Computed properties of LaAlS3 (I-4m2)

This crystal was derived from LaAlSe3 (I-4m2; itself a randomly generated crystal) by replacing Se by S.

Method
Structure relaxed by PBEsol in the program VASP. Also run on that structure: G0W0@PBE (VASP) and r2SCAN (GPAW). Relaxed separately: the machine-learned potential PET-OMat-S+D3(BJ).

Computing times, on virtual CPUs of a shared server
Method | k-points | One run
PBEsol (VASP) | 7×7×7 | not given
r2SCAN (GPAW) | 7×7×7 | 15 min on 2 CPUs
HSE06 (PySCF) | 4×4×4 | not given
G0W0@PBE (VASP) | 3×3×3 | not given
PET-OMat-S+D3(BJ) | n/a | under 1 s on 1 CPU
One run is the wall time to compute the 5-atom cell from scratch, at fixed geometry with those k-points, plus any analysis of its bands, orbitals and charges, which differs between methods.

The G0W0@PBE k-mesh misses a band edge, which was reached by a step of 0.12 eV along the PBEsol bands. The formation energy's elemental references include the S8 molecule. In PBEsol, the conduction edge lies off the points of symmetry and was only roughly located, which at times puts the electron mass 10% or more off.

Structure
Tetragonal, I-4m2 (No. 119), with a = 3.962 Å, c = 16.178 Å
Al 2b (0, 0, 1/2)
S 4f (1/2, 0, 0.0738), 2c (0, 1/2, 1/4)
La 2d (1/2, 0, 1/4)

La has 6 S at 2.80 to 2.85 Å; Al has 4 S at 2.31 Å.

Properties
Band gap (eV): PBEsol gives 0.38, G0W0@PBE gives 1.57, r2SCAN gives 0.79
Formation energy (eV/atom): PBEsol gives −1.482, PET-OMat-S+D3(BJ) gives −1.585
Volume per atom (Å³): PBEsol gives 25.39, PET-OMat-S+D3(BJ) gives 25.46
Harmonic-mean electron mass (m_e): PBEsol gives 0.425, r2SCAN gives 0.458
Highest TO phonon at Γ (cm⁻¹): PBEsol gives 409, PET-OMat-S+D3(BJ) gives 411

In PBEsol the gap is indirect; the valence edge is mainly S p; the conduction edge is mainly La d.

Stability
At 0 K, PBEsol finds almost no stiffness against one strain.